Relaxed structures from a DFT study of the etch step (*N)2(*NH)GaCl → the surface without it + GaCl(g) (GaCl leaving; once the site has reacted with 1 HCl) on bare GaN(10-10)

They can include metastable forms, forms that only their symmetry keeps from distorting, and reference structures, such as a clean host or a free molecule. Many lattices were held, and may come from another functional. Learned potentials proposed many of the starting structures, and made any amorphous part.

A slab (1 Cl, 48 Ga, 1 H and 48 N atoms), relaxed in r2SCAN+rVV10 with the first 48 atoms held:
98
Lattice="10.8451 0 0 -4.9375 9.0948 0 0 0 25" pbc="T T F"
N 8.517 0.959 6
N 0.464 2.475 6
N 3.256 3.991 6
N 6.048 5.507 6
N -2.005 7.022 6
N 0.787 8.538 6
Ga 1.319 0.9 6.248
Ga 4.111 2.416 6.248
Ga 6.903 3.932 6.249
Ga -1.15 5.448 6.248
Ga 1.642 6.963 6.248
Ga 4.434 8.479 6.248
Ga 6.825 0.746 6.797
Ga -1.228 2.262 6.797
Ga 1.564 3.777 6.797
Ga 4.356 5.293 6.797
Ga -3.697 6.809 6.797
Ga -0.904 8.325 6.797
N 3.105 0.939 6.881
N 5.897 2.455 6.882
N -2.155 3.97 6.882
N 0.637 5.486 6.881
N 3.429 7.002 6.881
N -4.624 8.518 6.881
N 7.118 0.207 8.729
N -0.935 1.723 8.729
N 1.857 3.238 8.729
N 4.649 4.754 8.729
N -3.404 6.27 8.729
N -0.612 7.786 8.729
Ga -0.011 0.02 8.779
Ga 2.781 1.536 8.779
Ga 5.574 3.052 8.779
Ga -2.48 4.567 8.779
Ga 0.313 6.083 8.779
Ga 3.105 7.599 8.779
N 1.699 0.199 9.649
Ga 8.215 1.515 9.622
N 4.491 1.715 9.649
Ga 0.163 3.03 9.622
N 7.283 3.232 9.65
Ga 2.955 4.546 9.622
N -0.77 4.747 9.649
Ga 5.747 6.062 9.622
N 2.023 6.262 9.649
Ga -2.306 7.577 9.622
N 4.815 7.778 9.649
Ga 0.486 9.093 9.622
Ga 1.399 0.753 11.515
N 8.509 0.934 11.467
Ga 4.182 2.255 11.526
N 0.47 2.466 11.468
Ga 6.95 3.796 11.494
N 3.281 3.986 11.467
Ga -1.081 5.321 11.488
N 6.064 5.534 11.496
Ga 1.728 6.85 11.493
N -2.009 7.029 11.483
Ga 4.532 8.33 11.524
N 0.755 8.541 11.497
Ga 9.591 2.287 12.312
Ga 1.558 3.817 12.313
N 8.67 3.983 12.333
N 0.636 5.51 12.333
Ga 6.8 0.766 12.357
N 5.88 2.477 12.415
Ga 4.354 5.328 12.357
Ga -3.674 6.851 12.428
N 3.418 7.029 12.415
Ga -0.955 8.33 12.429
N 3.065 0.956 12.471
N -4.616 8.56 12.471
N 9.816 1.757 14.17
N 1.88 3.337 14.171
Ga 8.353 4.388 14.215
Ga 0.468 5.995 14.215
N 7.098 0.157 14.258
N 4.703 4.743 14.257
N -3.336 6.182 14.266
N -0.575 7.681 14.267
Ga 10.797 0.064 14.362
Ga 2.767 1.591 14.362
Ga 5.568 3.002 14.354
Ga 3.151 7.58 14.354
Ga 5.303 0.088 14.912
Ga 8.081 1.638 14.884
Ga 2.926 4.729 14.882
Ga 5.738 6.213 14.91
Ga 0.165 3.026 15.014
N -0.794 4.792 15.078
N 4.467 1.686 15.154
N 7.249 3.219 15.178
N 2.052 6.287 15.176
N 4.854 7.784 15.153
N 1.277 0.98 15.39
Ga -1.832 6.703 15.351
H 1.539 0.497 16.249
Cl -2.209 7.387 17.353

A slab (1 Cl, 48 Ga, 1 H and 48 N atoms), relaxed in r2SCAN+rVV10 with the first 48 atoms held:
98
Lattice="10.8451 0 0 -4.9375 9.0948 0 0 0 25" pbc="T T F"
N 8.517 0.959 6
N 0.464 2.475 6
N 3.256 3.991 6
N 6.048 5.507 6
N -2.005 7.022 6
N 0.787 8.538 6
Ga 1.319 0.9 6.248
Ga 4.111 2.416 6.248
Ga 6.903 3.932 6.249
Ga -1.15 5.448 6.248
Ga 1.642 6.963 6.248
Ga 4.434 8.479 6.248
Ga 6.825 0.746 6.797
Ga -1.228 2.262 6.797
Ga 1.564 3.777 6.797
Ga 4.356 5.293 6.797
Ga -3.697 6.809 6.797
Ga -0.904 8.325 6.797
N 3.105 0.939 6.881
N 5.897 2.455 6.882
N -2.155 3.97 6.882
N 0.637 5.486 6.881
N 3.429 7.002 6.881
N -4.624 8.518 6.881
N 7.118 0.207 8.729
N -0.935 1.723 8.729
N 1.857 3.238 8.729
N 4.649 4.754 8.729
N -3.404 6.27 8.729
N -0.612 7.786 8.729
Ga -0.011 0.02 8.779
Ga 2.781 1.536 8.779
Ga 5.574 3.052 8.779
Ga -2.48 4.567 8.779
Ga 0.313 6.083 8.779
Ga 3.105 7.599 8.779
N 1.699 0.199 9.649
Ga 8.215 1.515 9.622
N 4.491 1.715 9.649
Ga 0.163 3.03 9.622
N 7.283 3.232 9.65
Ga 2.955 4.546 9.622
N -0.77 4.747 9.649
Ga 5.747 6.062 9.622
N 2.023 6.262 9.649
Ga -2.306 7.577 9.622
N 4.815 7.778 9.649
Ga 0.486 9.093 9.622
Ga 6.908 3.804 11.449
Ga -1.045 5.365 11.449
Ga 1.423 0.745 11.522
N 8.503 0.908 11.454
Ga 4.182 2.266 11.541
N 0.495 2.459 11.459
N 3.268 3.996 11.472
N 6.058 5.548 11.515
Ga 1.697 6.845 11.529
N -2.013 7.038 11.494
Ga 4.528 8.305 11.531
N 0.76 8.556 11.483
N 8.706 3.927 12.141
Ga 9.622 2.227 12.256
Ga 1.536 3.842 12.334
Ga 6.799 0.767 12.371
Ga 4.334 5.334 12.371
N 0.588 5.522 12.43
N 3.395 7.034 12.442
N 3.076 0.972 12.482
N 5.9 2.505 12.464
Ga -3.644 6.842 12.5
Ga -0.939 8.331 12.48
N -4.605 8.545 12.481
Ga 8.402 4.388 13.879
N 9.797 1.736 14.124
N 1.871 3.329 14.168
Ga 10.775 0.038 14.346
N 7.102 0.233 14.295
N 4.624 4.752 14.278
N 7.488 6.042 14.346
N -0.626 7.772 14.266
Ga 2.797 1.603 14.367
Ga 5.555 3.067 14.402
Ga 0.245 6.11 14.383
Ga 3.087 7.599 14.384
Ga 5.263 0.104 14.901
Ga 8.1 1.688 14.9
Ga 2.83 4.769 14.883
Ga 5.693 6.207 14.885
Ga 0.206 2.898 15.015
N 4.487 1.741 15.205
N 7.351 3.364 15.222
N -0.86 4.607 15.15
N 1.955 6.316 15.206
N 4.823 7.781 15.157
N 1.235 1.027 15.386
Ga -2.512 5.059 16.089
H 1.47 0.567 16.265
Cl 7.673 5.796 17.963

A slab (1 Cl, 48 Ga, 1 H and 48 N atoms), relaxed in r2SCAN+rVV10 with the first 48 atoms held:
98
Lattice="10.8451 0 0 -4.9375 9.0948 0 0 0 25" pbc="T T F"
N 8.517 0.959 6
N 0.464 2.475 6
N 3.256 3.991 6
N 6.048 5.507 6
N -2.005 7.022 6
N 0.787 8.538 6
Ga 1.319 0.9 6.248
Ga 4.111 2.416 6.248
Ga 6.903 3.932 6.249
Ga -1.15 5.448 6.248
Ga 1.642 6.963 6.248
Ga 4.434 8.479 6.248
Ga 6.825 0.746 6.797
Ga -1.228 2.262 6.797
Ga 1.564 3.777 6.797
Ga 4.356 5.293 6.797
Ga -3.697 6.809 6.797
Ga -0.904 8.325 6.797
N 3.105 0.939 6.881
N 5.897 2.455 6.882
N -2.155 3.97 6.882
N 0.637 5.486 6.881
N 3.429 7.002 6.881
N -4.624 8.518 6.881
N 7.118 0.207 8.729
N -0.935 1.723 8.729
N 1.857 3.238 8.729
N 4.649 4.754 8.729
N -3.404 6.27 8.729
N -0.612 7.786 8.729
Ga -0.011 0.02 8.779
Ga 2.781 1.536 8.779
Ga 5.574 3.052 8.779
Ga -2.48 4.567 8.779
Ga 0.313 6.083 8.779
Ga 3.105 7.599 8.779
N 1.699 0.199 9.649
Ga 8.215 1.515 9.622
N 4.491 1.715 9.649
Ga 0.163 3.03 9.622
N 7.283 3.232 9.65
Ga 2.955 4.546 9.622
N -0.77 4.747 9.649
Ga 5.747 6.062 9.622
N 2.023 6.262 9.649
Ga -2.306 7.577 9.622
N 4.815 7.778 9.649
Ga 0.486 9.093 9.622
Ga 1.419 0.755 11.514
N 8.5 0.929 11.456
Ga 4.191 2.263 11.54
N 0.488 2.47 11.462
Ga 6.94 3.808 11.477
N 3.274 3.99 11.471
Ga -1.056 5.349 11.468
N 6.045 5.527 11.473
Ga 1.696 6.832 11.535
N -2.009 7.031 11.472
Ga 4.516 8.319 11.519
N 0.758 8.542 11.479
Ga 9.608 2.267 12.267
Ga 1.546 3.839 12.332
N -2.149 3.965 12.272
Ga 6.794 0.752 12.352
Ga 4.351 5.324 12.366
Ga -3.679 6.849 12.424
N 3.403 7.024 12.437
N -4.617 8.555 12.433
N 3.088 0.954 12.47
N 5.914 2.5 12.481
N 0.587 5.509 12.457
Ga -0.943 8.301 12.476
Ga -2.453 4.591 14.015
N 9.836 1.686 14.099
N 1.925 3.303 14.153
N 7.444 6.172 14.2
N 7.106 0.196 14.268
Ga 2.839 1.572 14.346
N 4.662 4.74 14.291
N -0.603 7.739 14.265
Ga 5.868 9.081 14.306
Ga 5.563 3.044 14.407
Ga 0.278 6.09 14.42
Ga 3.108 7.571 14.375
Ga 8.138 1.625 14.819
Ga 5.283 0.07 14.899
Ga 2.868 4.743 14.889
Ga 5.736 6.221 14.874
Ga 0.279 2.807 14.97
N 4.516 1.71 15.217
N -0.791 4.5 15.231
N 1.988 6.288 15.223
N 4.826 7.778 15.164
N 1.273 0.98 15.348
N 7.405 3.298 15.268
H 1.502 0.526 16.23
Ga -2.192 4.187 16.466
Cl 8.381 4.483 18.533

A slab (47 Ga, 1 H and 48 N atoms), relaxed in r2SCAN+rVV10 with the first 48 atoms held:
96
Lattice="10.8451 0 0 -4.9375 9.0948 0 0 0 25" pbc="T T F"
N 8.517 0.959 6
N 0.464 2.475 6
N 3.256 3.991 6
N 6.048 5.507 6
N -2.005 7.022 6
N 0.787 8.538 6
Ga 1.319 0.9 6.248
Ga 4.111 2.416 6.248
Ga 6.903 3.932 6.249
Ga -1.15 5.448 6.248
Ga 1.642 6.963 6.248
Ga 4.434 8.479 6.248
Ga 6.825 0.746 6.797
Ga -1.228 2.262 6.797
Ga 1.564 3.777 6.797
Ga 4.356 5.293 6.797
Ga -3.697 6.809 6.797
Ga -0.904 8.325 6.797
N 3.105 0.939 6.881
N 5.897 2.455 6.882
N -2.155 3.97 6.882
N 0.637 5.486 6.881
N 3.429 7.002 6.881
N -4.624 8.518 6.881
N 7.118 0.207 8.729
N -0.935 1.723 8.729
N 1.857 3.238 8.729
N 4.649 4.754 8.729
N -3.404 6.27 8.729
N -0.612 7.786 8.729
Ga -0.011 0.02 8.779
Ga 2.781 1.536 8.779
Ga 5.574 3.052 8.779
Ga -2.48 4.567 8.779
Ga 0.313 6.083 8.779
Ga 3.105 7.599 8.779
N 1.699 0.199 9.649
Ga 8.215 1.515 9.622
N 4.491 1.715 9.649
Ga 0.163 3.03 9.622
N 7.283 3.232 9.65
Ga 2.955 4.546 9.622
N -0.77 4.747 9.649
Ga 5.747 6.062 9.622
N 2.023 6.262 9.649
Ga -2.306 7.577 9.622
N 4.815 7.778 9.649
Ga 0.486 9.093 9.622
Ga 1.401 0.75 11.512
N 8.508 0.942 11.462
Ga 4.186 2.262 11.521
N 0.473 2.463 11.472
Ga 6.976 3.801 11.517
N 3.277 3.993 11.463
Ga -1.073 5.305 11.505
N 6.055 5.519 11.476
Ga 1.714 6.833 11.515
N -1.999 7.016 11.459
Ga 4.526 8.331 11.519
N 0.777 8.54 11.475
Ga 9.585 2.303 12.327
Ga 1.548 3.832 12.327
Ga 6.802 0.766 12.359
N 3.088 0.933 12.442
N 5.884 2.48 12.422
N -2.169 3.997 12.396
Ga 4.355 5.328 12.359
N 0.621 5.515 12.396
Ga -3.656 6.823 12.421
N 3.415 7.029 12.422
Ga -0.933 8.301 12.418
N -4.607 8.53 12.442
N 9.814 1.646 14.132
N 1.973 3.282 14.132
N 7.483 6.159 14.205
N -0.539 7.691 14.202
N 7.1 0.17 14.265
Ga 2.832 1.559 14.306
N 4.691 4.749 14.264
Ga 5.854 9.083 14.308
Ga 5.59 3.026 14.351
Ga -2.388 4.534 14.361
Ga 0.296 5.992 14.362
Ga 3.119 7.573 14.352
Ga 5.288 0.073 14.898
Ga 8.102 1.667 14.876
Ga 2.89 4.726 14.879
Ga 5.759 6.215 14.899
Ga 0.258 2.851 14.967
N -0.631 4.499 15.097
N 4.504 1.696 15.174
N 7.283 3.25 15.19
N 2.011 6.276 15.19
N 4.828 7.756 15.175
N 1.292 0.954 15.32
H 1.537 0.509 16.203

A slab (47 Ga, 1 H and 48 N atoms, net moment 2 μB), relaxed in r2SCAN+rVV10 with the first 48 atoms held:
96
Lattice="10.8451 0 0 -4.9375 9.0948 0 0 0 25" pbc="T T F"
N 8.517 0.959 6
N 0.464 2.475 6
N 3.256 3.991 6
N 6.048 5.507 6
N -2.005 7.022 6
N 0.787 8.538 6
Ga 1.319 0.9 6.248
Ga 4.111 2.416 6.248
Ga 6.903 3.932 6.249
Ga -1.15 5.448 6.248
Ga 1.642 6.963 6.248
Ga 4.434 8.479 6.248
Ga 6.825 0.746 6.797
Ga -1.228 2.262 6.797
Ga 1.564 3.777 6.797
Ga 4.356 5.293 6.797
Ga -3.697 6.809 6.797
Ga -0.904 8.325 6.797
N 3.105 0.939 6.881
N 5.897 2.455 6.882
N -2.155 3.97 6.882
N 0.637 5.486 6.881
N 3.429 7.002 6.881
N -4.624 8.518 6.881
N 7.118 0.207 8.729
N -0.935 1.723 8.729
N 1.857 3.238 8.729
N 4.649 4.754 8.729
N -3.404 6.27 8.729
N -0.612 7.786 8.729
Ga -0.011 0.02 8.779
Ga 2.781 1.536 8.779
Ga 5.574 3.052 8.779
Ga -2.48 4.567 8.779
Ga 0.313 6.083 8.779
Ga 3.105 7.599 8.779
N 1.699 0.199 9.649
Ga 8.215 1.515 9.622
N 4.491 1.715 9.649
Ga 0.163 3.03 9.622
N 7.283 3.232 9.65
Ga 2.955 4.546 9.622
N -0.77 4.747 9.649
Ga 5.747 6.062 9.622
N 2.023 6.262 9.649
Ga -2.306 7.577 9.622
N 4.815 7.778 9.649
Ga 0.486 9.093 9.622
Ga 1.399 0.751 11.508
N 8.508 0.941 11.464
Ga 4.19 2.263 11.519
N 0.47 2.466 11.471
Ga 6.967 3.798 11.514
N 3.278 3.991 11.464
Ga -1.078 5.317 11.496
N 6.057 5.52 11.479
Ga 1.718 6.838 11.513
N -2.002 7.021 11.461
Ga 4.522 8.327 11.518
N 0.772 8.539 11.478
Ga 9.588 2.293 12.317
Ga 1.554 3.823 12.316
Ga 6.802 0.762 12.358
N 3.081 0.941 12.44
N 5.885 2.478 12.428
N -2.159 3.998 12.397
Ga 4.357 5.325 12.359
N 0.616 5.506 12.397
Ga -3.661 6.83 12.413
N 3.415 7.026 12.428
Ga -0.94 8.311 12.411
N -4.611 8.537 12.441
N 9.818 1.666 14.134
N 1.952 3.287 14.134
N 7.473 6.176 14.204
N -0.552 7.709 14.203
N 7.105 0.17 14.266
Ga 2.845 1.557 14.302
Ga 8.378 4.514 14.313
N 4.686 4.744 14.267
Ga 0.35 6.044 14.314
Ga 5.847 9.072 14.304
Ga 5.583 3.018 14.365
Ga 3.125 7.572 14.366
Ga 5.297 0.082 14.896
Ga 8.095 1.665 14.872
Ga 2.893 4.729 14.874
Ga 5.744 6.212 14.896
Ga 0.316 2.745 14.982
N -0.629 4.489 15.004
N 4.494 1.693 15.181
N 7.275 3.249 15.193
N 2.011 6.28 15.195
N 4.832 7.763 15.181
N 1.292 0.953 15.326
H 1.529 0.519 16.215
